Relaxed structures from a DFT study of the etch step SF4(g) → F (on 1 Ti) + SF3 (on 1 O) (SF4 breaking its S-F bond) on bare anatase TiO2(101)

They can include metastable forms, forms that only their symmetry keeps from distorting, and reference structures, such as a clean host or a free molecule. Many lattices were held, and may come from another functional. Learned potentials proposed many of the starting structures, and made any amorphous part.

A slab (4 F, 96 O, 1 S and 48 Ti atoms), relaxed in r2SCAN+rVV10 with the first 36 atoms held:
149
Lattice="11.3252 0 0 0 10.2475 0 0 0 30" pbc="T T F"
O 3.773 1.525 6
O 7.548 1.525 6
O 11.323 1.525 6
O 1.885 6.649 6
O 5.661 6.649 6
O 9.436 6.649 6
O 1.886 3.627 6.66
O 5.661 3.627 6.66
O 9.436 3.627 6.66
O 3.773 8.751 6.66
O 7.548 8.751 6.66
O 11.323 8.751 6.66
Ti 3.774 3.12 6.878
Ti 7.549 3.12 6.878
Ti 11.324 3.12 6.878
Ti 1.886 8.243 6.878
Ti 5.661 8.243 6.878
Ti 9.436 8.243 6.878
Ti 3.773 0.345 7.408
Ti 7.548 0.345 7.408
Ti 11.323 0.345 7.408
O 3.773 5.083 7.402
O 7.548 5.083 7.402
O 11.323 5.083 7.402
Ti 1.885 5.469 7.408
Ti 5.66 5.469 7.408
Ti 9.435 5.469 7.408
O 1.886 10.207 7.402
O 5.661 10.207 7.402
O 9.436 10.207 7.402
O 3.773 2.171 8.378
O 7.549 2.171 8.378
O 11.324 2.171 8.378
O 1.886 7.295 8.378
O 5.661 7.295 8.378
O 9.436 7.295 8.378
O 3.774 10.168 9.449
O 7.549 10.166 9.449
O 1.886 5.036 9.466
O 5.661 5.039 9.453
O 9.438 5.039 9.454
O 11.322 10.168 9.451
Ti 0 1.672 10.32
Ti 3.772 1.684 10.307
Ti 7.551 1.674 10.32
Ti 1.882 6.761 10.314
Ti 5.663 6.795 10.321
Ti 9.439 6.794 10.323
O 1.888 2.071 10.377
O 5.66 2.072 10.372
O 9.437 2.072 10.373
O 0 7.19 10.373
O 3.772 7.192 10.368
O 7.549 7.193 10.368
O 7.549 3.566 10.95
O 1.886 8.691 10.933
O 5.66 8.688 10.937
O 9.437 8.688 10.938
O -0.001 3.564 10.955
O 3.775 3.564 10.951
Ti 5.663 3.954 10.994
Ti 9.439 3.954 10.998
Ti 0.007 9.071 10.989
Ti 3.763 9.06 10.975
Ti 7.55 9.073 10.984
Ti 1.885 3.937 11.059
O 0.008 0.615 11.845
O 3.766 0.616 11.841
O 7.55 0.611 11.84
O 5.66 5.737 11.845
O 9.435 5.736 11.845
O 1.888 5.737 11.856
O 1.889 3.527 13.003
O 5.658 3.536 12.965
O 9.445 3.535 12.97
O 0.002 8.662 12.951
O 3.772 8.662 12.95
O 7.549 8.658 12.954
Ti 3.769 0.24 13.749
Ti 0.002 0.204 13.804
Ti 7.554 0.202 13.803
Ti 1.876 5.263 13.815
Ti 5.671 5.322 13.816
Ti 9.441 5.321 13.819
O 1.892 0.583 13.896
O 5.661 0.594 13.852
O 9.439 0.589 13.86
O 0 5.7 13.861
O 3.772 5.703 13.866
O 7.55 5.705 13.859
O 7.553 2.081 14.423
O 1.887 7.205 14.427
O 5.661 7.197 14.437
O 9.437 7.2 14.429
Ti 3.758 7.572 14.442
O 0 2.071 14.468
O 3.779 2.074 14.467
Ti 5.669 2.481 14.489
Ti 9.441 2.48 14.496
Ti 0.011 7.598 14.473
Ti 7.552 7.605 14.478
Ti 1.883 2.436 14.675
O 3.792 9.369 15.329
O 7.547 9.359 15.34
O 11.317 9.354 15.335
O 5.666 4.242 15.356
O 9.439 4.241 15.361
O 1.876 4.254 15.387
O 5.72 2.006 16.435
O 9.412 2.002 16.442
O 0.005 7.114 16.419
O 3.757 7.14 16.435
O 7.558 7.113 16.432
O 1.882 2.014 16.533
Ti 3.744 9.086 17.207
O 1.893 9.369 17.344
Ti 1.857 3.758 17.407
Ti 5.683 3.829 17.397
Ti 9.445 3.83 17.407
O 3.771 4.239 17.372
O 7.547 4.221 17.413
O 11.324 4.214 17.423
Ti 7.547 8.942 17.383
Ti 11.322 8.973 17.359
O 5.671 9.34 17.367
O 9.431 9.342 17.362
Ti 5.698 1.055 17.931
Ti 9.43 1.052 17.943
Ti 3.749 6.103 17.858
Ti 0.011 6.194 17.931
Ti 7.553 6.178 17.938
O 3.819 0.554 18.073
O 11.292 0.552 18.141
O 5.645 5.681 18.144
O 9.438 5.682 18.147
O 7.554 0.529 18.185
O 1.896 5.696 18.153
Ti 1.865 0.985 18.343
O 5.65 2.659 18.805
O 9.432 2.656 18.812
O 0.007 7.801 18.779
O 3.766 7.815 18.843
O 7.53 7.778 18.807
O 1.89 2.716 18.896
F 1.989 0.185 19.95
S 3.87 8.385 20.507
F 4.768 7.125 20.804
F 2.468 7.754 20.754
F 3.941 8.736 22.124

A slab (4 F, 96 O, 1 S and 48 Ti atoms), relaxed in r2SCAN+rVV10 with the first 36 atoms held:
149
Lattice="11.3252 0 0 0 10.2475 0 0 0 30" pbc="T T F"
O 3.773 1.525 6
O 7.548 1.525 6
O 11.323 1.525 6
O 1.885 6.649 6
O 5.661 6.649 6
O 9.436 6.649 6
O 1.886 3.627 6.66
O 5.661 3.627 6.66
O 9.436 3.627 6.66
O 3.773 8.751 6.66
O 7.548 8.751 6.66
O 11.323 8.751 6.66
Ti 3.774 3.12 6.878
Ti 7.549 3.12 6.878
Ti 11.324 3.12 6.878
Ti 1.886 8.243 6.878
Ti 5.661 8.243 6.878
Ti 9.436 8.243 6.878
Ti 3.773 0.345 7.408
Ti 7.548 0.345 7.408
Ti 11.323 0.345 7.408
O 3.773 5.083 7.402
O 7.548 5.083 7.402
O 11.323 5.083 7.402
Ti 1.885 5.469 7.408
Ti 5.66 5.469 7.408
Ti 9.435 5.469 7.408
O 1.886 10.207 7.402
O 5.661 10.207 7.402
O 9.436 10.207 7.402
O 3.773 2.171 8.378
O 7.549 2.171 8.378
O 11.324 2.171 8.378
O 1.886 7.295 8.378
O 5.661 7.295 8.378
O 9.436 7.295 8.378
O 11.323 10.166 9.449
O 1.886 5.04 9.451
O 5.66 5.036 9.462
O 9.434 5.039 9.451
O 3.772 10.167 9.451
O 7.548 10.168 9.45
Ti 3.772 1.674 10.319
Ti 7.545 1.676 10.319
Ti 11.321 1.673 10.32
Ti 1.884 6.795 10.322
Ti 5.658 6.774 10.317
Ti 9.434 6.795 10.322
O 1.885 2.073 10.37
O 5.659 2.072 10.374
O 9.433 2.073 10.37
O 3.773 7.192 10.372
O 7.545 7.192 10.372
O 11.322 7.195 10.369
O 11.321 3.566 10.948
O 1.885 8.689 10.939
O 5.659 8.69 10.934
O 9.433 8.69 10.938
O 3.771 3.565 10.951
O 7.546 3.565 10.951
Ti 5.659 3.942 11.032
Ti 1.885 3.953 10.992
Ti 9.435 3.953 10.993
Ti 3.778 9.071 10.987
Ti 7.541 9.071 10.984
Ti 11.322 9.075 10.986
O 3.775 0.615 11.846
O 7.539 0.615 11.844
O 11.32 0.613 11.841
O 1.881 5.735 11.842
O 9.435 5.735 11.843
O 5.657 5.733 11.852
O 7.539 8.662 12.95
O 1.888 3.535 12.964
O 5.656 3.523 12.998
O 9.424 3.533 12.964
O 3.773 8.661 12.953
O 11.319 8.661 12.954
Ti 3.768 0.208 13.799
Ti 7.538 0.212 13.794
Ti 11.316 0.2 13.806
Ti 1.878 5.321 13.814
Ti 5.653 5.283 13.812
Ti 9.432 5.32 13.814
O 1.881 0.588 13.858
O 5.654 0.586 13.883
O 9.427 0.588 13.858
O 3.769 5.702 13.859
O 7.54 5.702 13.857
O 11.318 5.702 13.86
O 11.317 2.081 14.422
O 1.878 7.2 14.418
O 5.655 7.198 14.436
O 9.431 7.2 14.416
O 3.766 2.07 14.468
O 7.542 2.071 14.468
Ti 1.878 2.48 14.488
Ti 9.431 2.48 14.49
Ti 3.776 7.589 14.464
Ti 7.535 7.588 14.457
Ti 11.318 7.603 14.476
Ti 5.653 2.452 14.607
O 3.764 9.354 15.34
O 7.542 9.354 15.336
O 11.316 9.358 15.342
O 1.881 4.24 15.354
O 5.652 4.247 15.376
O 9.428 4.24 15.355
O 1.842 2.002 16.431
O 9.466 2.001 16.434
O 3.736 7.118 16.414
O 7.57 7.118 16.41
O 11.315 7.11 16.428
O 5.652 2.006 16.52
Ti 3.772 8.988 17.33
Ti 7.53 8.996 17.313
Ti 1.876 3.825 17.398
Ti 5.65 3.805 17.395
Ti 9.428 3.825 17.4
O 3.761 4.224 17.404
O 7.543 4.228 17.397
O 11.314 4.218 17.403
Ti 11.314 8.938 17.386
O 1.873 9.329 17.372
O 9.43 9.33 17.372
O 5.652 9.357 17.366
Ti 1.862 1.047 17.925
Ti 9.441 1.047 17.929
Ti 3.764 6.174 17.905
Ti 7.54 6.172 17.898
Ti 11.315 6.171 17.931
O 3.732 0.554 18.099
O 7.57 0.554 18.091
O 5.653 5.697 18.121
O 11.314 0.524 18.172
Ti 5.649 1.048 18.184
O 1.878 5.675 18.156
O 9.424 5.677 18.157
O 1.877 2.647 18.802
O 9.423 2.648 18.805
O 3.821 7.789 18.798
O 7.48 7.796 18.795
O 11.315 7.772 18.803
O 5.652 2.726 18.867
F 5.664 0.247 19.962
S 5.738 8.399 20.356
F 5.789 6.882 20.802
F 6.919 8.801 21.277
F 4.626 8.737 21.392

A slab (4 F, 96 O, 1 S and 48 Ti atoms), relaxed in r2SCAN+rVV10 with the first 36 atoms held:
149
Lattice="11.3252 0 0 0 10.2475 0 0 0 30" pbc="T T F"
O 3.773 1.525 6
O 7.548 1.525 6
O 11.323 1.525 6
O 1.885 6.649 6
O 5.661 6.649 6
O 9.436 6.649 6
O 1.886 3.627 6.66
O 5.661 3.627 6.66
O 9.436 3.627 6.66
O 3.773 8.751 6.66
O 7.548 8.751 6.66
O 11.323 8.751 6.66
Ti 3.774 3.12 6.878
Ti 7.549 3.12 6.878
Ti 11.324 3.12 6.878
Ti 1.886 8.243 6.878
Ti 5.661 8.243 6.878
Ti 9.436 8.243 6.878
Ti 3.773 0.345 7.408
Ti 7.548 0.345 7.408
Ti 11.323 0.345 7.408
O 3.773 5.083 7.402
O 7.548 5.083 7.402
O 11.323 5.083 7.402
Ti 1.885 5.469 7.408
Ti 5.66 5.469 7.408
Ti 9.435 5.469 7.408
O 1.886 10.207 7.402
O 5.661 10.207 7.402
O 9.436 10.207 7.402
O 3.773 2.171 8.378
O 7.549 2.171 8.378
O 11.324 2.171 8.378
O 1.886 7.295 8.378
O 5.661 7.295 8.378
O 9.436 7.295 8.378
O 3.772 10.168 9.448
O 11.323 10.166 9.448
O 1.886 5.038 9.452
O 5.662 5.035 9.466
O 9.434 5.038 9.453
O 7.549 10.168 9.45
Ti 3.776 1.682 10.306
Ti 7.548 1.67 10.32
Ti 11.322 1.672 10.319
Ti 1.885 6.793 10.321
Ti 5.666 6.76 10.314
Ti 9.435 6.792 10.322
O 1.887 2.071 10.372
O 5.66 2.07 10.377
O 9.436 2.071 10.373
O 3.776 7.189 10.368
O 7.548 7.188 10.373
O 11.324 7.191 10.37
O 11.323 3.564 10.949
O 1.887 8.687 10.935
O 5.662 8.69 10.931
O 9.436 8.687 10.937
O 3.773 3.563 10.95
O 7.549 3.563 10.954
Ti 1.884 3.952 10.993
Ti 9.434 3.952 10.996
Ti 3.784 9.058 10.972
Ti 7.541 9.07 10.987
Ti 11.323 9.072 10.983
Ti 5.663 3.936 11.057
O 3.782 0.613 11.84
O 7.541 0.612 11.845
O 11.324 0.608 11.839
O 1.887 5.734 11.845
O 9.438 5.733 11.846
O 5.66 5.734 11.855
O 3.777 8.659 12.947
O 1.89 3.533 12.965
O 5.66 3.524 13.001
O 9.429 3.532 12.969
O 0 8.655 12.953
O 7.546 8.658 12.95
Ti 3.781 0.235 13.747
Ti 7.548 0.199 13.803
Ti 11.322 0.197 13.802
Ti 1.878 5.317 13.815
Ti 5.674 5.259 13.814
Ti 9.434 5.316 13.818
O 1.889 0.588 13.852
O 5.659 0.577 13.895
O 9.437 0.585 13.859
O 0 5.699 13.86
O 3.777 5.697 13.865
O 7.549 5.695 13.862
O 11.323 2.076 14.422
O 1.888 7.192 14.433
O 5.662 7.2 14.425
O 9.438 7.195 14.426
Ti 3.791 7.567 14.439
O 3.772 2.069 14.464
O 7.55 2.066 14.466
Ti 1.881 2.476 14.488
Ti 9.434 2.475 14.495
Ti 7.539 7.593 14.47
Ti 11.322 7.6 14.476
Ti 5.667 2.431 14.672
O 7.561 9.348 15.334
O 0.003 9.353 15.339
O 3.756 9.361 15.325
O 1.884 4.236 15.356
O 5.673 4.247 15.387
O 9.436 4.235 15.361
O 1.831 2 16.433
O 9.463 1.995 16.44
O 3.789 7.132 16.43
O 7.545 7.108 16.416
O 11.319 7.107 16.43
O 5.666 2.007 16.531
Ti 3.808 9.077 17.203
O 5.658 9.36 17.339
Ti 1.868 3.821 17.398
Ti 5.693 3.752 17.405
Ti 9.431 3.822 17.406
O 0.004 4.212 17.413
O 3.779 4.231 17.372
O 7.552 4.206 17.424
Ti 0.004 8.935 17.381
Ti 7.554 8.964 17.358
O 1.88 9.331 17.365
O 9.445 9.333 17.363
Ti 1.853 1.046 17.927
Ti 9.445 1.043 17.939
Ti 3.8 6.097 17.855
Ti 7.539 6.186 17.928
Ti 11.322 6.171 17.935
O 3.733 0.545 18.067
O 7.583 0.544 18.137
O 1.905 5.674 18.143
O 9.438 5.674 18.144
O 11.323 0.52 18.18
O 5.654 5.688 18.15
Ti 5.684 0.98 18.336
O 1.901 2.647 18.803
O 9.444 2.646 18.81
O 0.019 7.769 18.805
O 3.787 7.808 18.836
O 7.541 7.791 18.778
O 5.66 2.708 18.893
F 5.56 0.177 19.943
S 3.689 8.405 20.496
F 5.089 7.775 20.746
F 2.791 7.152 20.815
F 3.629 8.786 22.105

A slab (4 F, 96 O, 1 S and 48 Ti atoms), relaxed in r2SCAN+rVV10 with the first 36 atoms held:
149
Lattice="11.3252 0 0 0 10.2475 0 0 0 30" pbc="T T F"
O 3.773 1.525 6
O 7.548 1.525 6
O 11.323 1.525 6
O 1.885 6.649 6
O 5.661 6.649 6
O 9.436 6.649 6
O 1.886 3.627 6.66
O 5.661 3.627 6.66
O 9.436 3.627 6.66
O 3.773 8.751 6.66
O 7.548 8.751 6.66
O 11.323 8.751 6.66
Ti 3.774 3.12 6.878
Ti 7.549 3.12 6.878
Ti 11.324 3.12 6.878
Ti 1.886 8.243 6.878
Ti 5.661 8.243 6.878
Ti 9.436 8.243 6.878
Ti 3.773 0.345 7.408
Ti 7.548 0.345 7.408
Ti 11.323 0.345 7.408
O 3.773 5.083 7.402
O 7.548 5.083 7.402
O 11.323 5.083 7.402
Ti 1.885 5.469 7.408
Ti 5.66 5.469 7.408
Ti 9.435 5.469 7.408
O 1.886 10.207 7.402
O 5.661 10.207 7.402
O 9.436 10.207 7.402
O 3.773 2.171 8.378
O 7.549 2.171 8.378
O 11.324 2.171 8.378
O 1.886 7.295 8.378
O 5.661 7.295 8.378
O 9.436 7.295 8.378
O 7.549 10.165 9.448
O 1.885 5.034 9.464
O 5.659 5.04 9.45
O 9.438 5.039 9.452
O 3.775 10.167 9.453
O 11.323 10.167 9.451
Ti 3.774 1.67 10.32
Ti 7.549 1.672 10.32
Ti 11.322 1.671 10.32
Ti 1.888 6.778 10.308
Ti 5.662 6.796 10.32
Ti 9.438 6.794 10.321
O 1.885 2.072 10.372
O 5.661 2.071 10.37
O 9.437 2.073 10.371
O 0.003 7.19 10.373
O 3.772 7.191 10.373
O 7.55 7.193 10.368
O 3.772 3.564 10.949
O 7.549 3.565 10.95
O 1.887 8.689 10.934
O 5.661 8.689 10.938
O 9.439 8.689 10.937
O -0.001 3.563 10.956
Ti 1.886 3.932 11.03
Ti 5.66 3.951 10.991
Ti 9.436 3.954 10.996
Ti 0.005 9.072 10.99
Ti 3.769 9.072 10.993
Ti 7.55 9.073 10.986
O 0.008 0.615 11.846
O 3.762 0.617 11.847
O 7.55 0.611 11.838
O 5.665 5.736 11.841
O 9.438 5.737 11.843
O 1.892 5.73 11.85
O 1.889 3.52 13.009
O 5.644 3.533 12.958
O 9.444 3.538 12.966
O 0.004 8.662 12.952
O 3.773 8.663 12.954
O 7.552 8.659 12.952
Ti 3.776 0.205 13.809
Ti 7.55 0.199 13.803
Ti 11.318 0.203 13.805
Ti 1.892 5.301 13.774
Ti 5.668 5.325 13.806
Ti 9.442 5.324 13.815
O 1.885 0.594 13.897
O 5.659 0.591 13.851
O 9.438 0.588 13.857
O 0.007 5.706 13.851
O 3.775 5.699 13.863
O 7.555 5.706 13.856
O 7.551 2.083 14.406
O 1.891 7.203 14.425
O 5.665 7.201 14.419
O 9.441 7.202 14.426
O 3.772 2.068 14.498
O 11.32 2.07 14.474
Ti 5.665 2.48 14.483
Ti 9.433 2.484 14.493
Ti 0.012 7.594 14.471
Ti 3.77 7.595 14.476
Ti 7.554 7.604 14.479
Ti 1.881 2.433 14.618
O 5.685 4.241 15.342
O 3.778 9.357 15.334
O 7.55 9.359 15.337
O 11.32 9.354 15.335
O 9.455 4.245 15.358
O 1.877 4.267 15.376
O 5.733 2.006 16.425
O 9.38 2.007 16.434
O 3.795 7.127 16.421
O 7.549 7.111 16.43
O 11.321 7.117 16.416
O 1.845 2.064 16.567
Ti 1.909 3.88 17.273
O 3.793 4.267 17.306
O 5.678 9.336 17.348
Ti 5.663 3.845 17.374
Ti 9.448 3.832 17.403
O 0.017 4.212 17.435
O 7.555 4.219 17.403
Ti 7.547 8.934 17.389
Ti 3.806 8.971 17.358
Ti 11.29 8.966 17.352
O 9.422 9.333 17.355
O 1.886 9.396 17.367
Ti 5.678 1.059 17.921
Ti 9.409 1.056 17.931
Ti 0.009 6.195 17.932
Ti 3.784 6.2 17.936
Ti 7.555 6.169 17.936
O 3.821 0.557 18.076
O 11.276 0.566 18.077
O 1.896 5.708 18.111
O 7.544 0.527 18.185
Ti 1.873 0.898 18.17
O 5.668 5.672 18.163
O 9.444 5.675 18.15
O 5.591 2.667 18.794
O 9.441 2.653 18.807
O 3.784 7.814 18.78
O 7.551 7.774 18.802
O 11.321 7.804 18.775
O 2.13 2.799 18.913
F 1.863 0.474 19.923
F 3.335 4.375 20.162
S 2.938 2.87 20.471
F 1.539 3.11 21.122
F 3.605 3.102 21.982
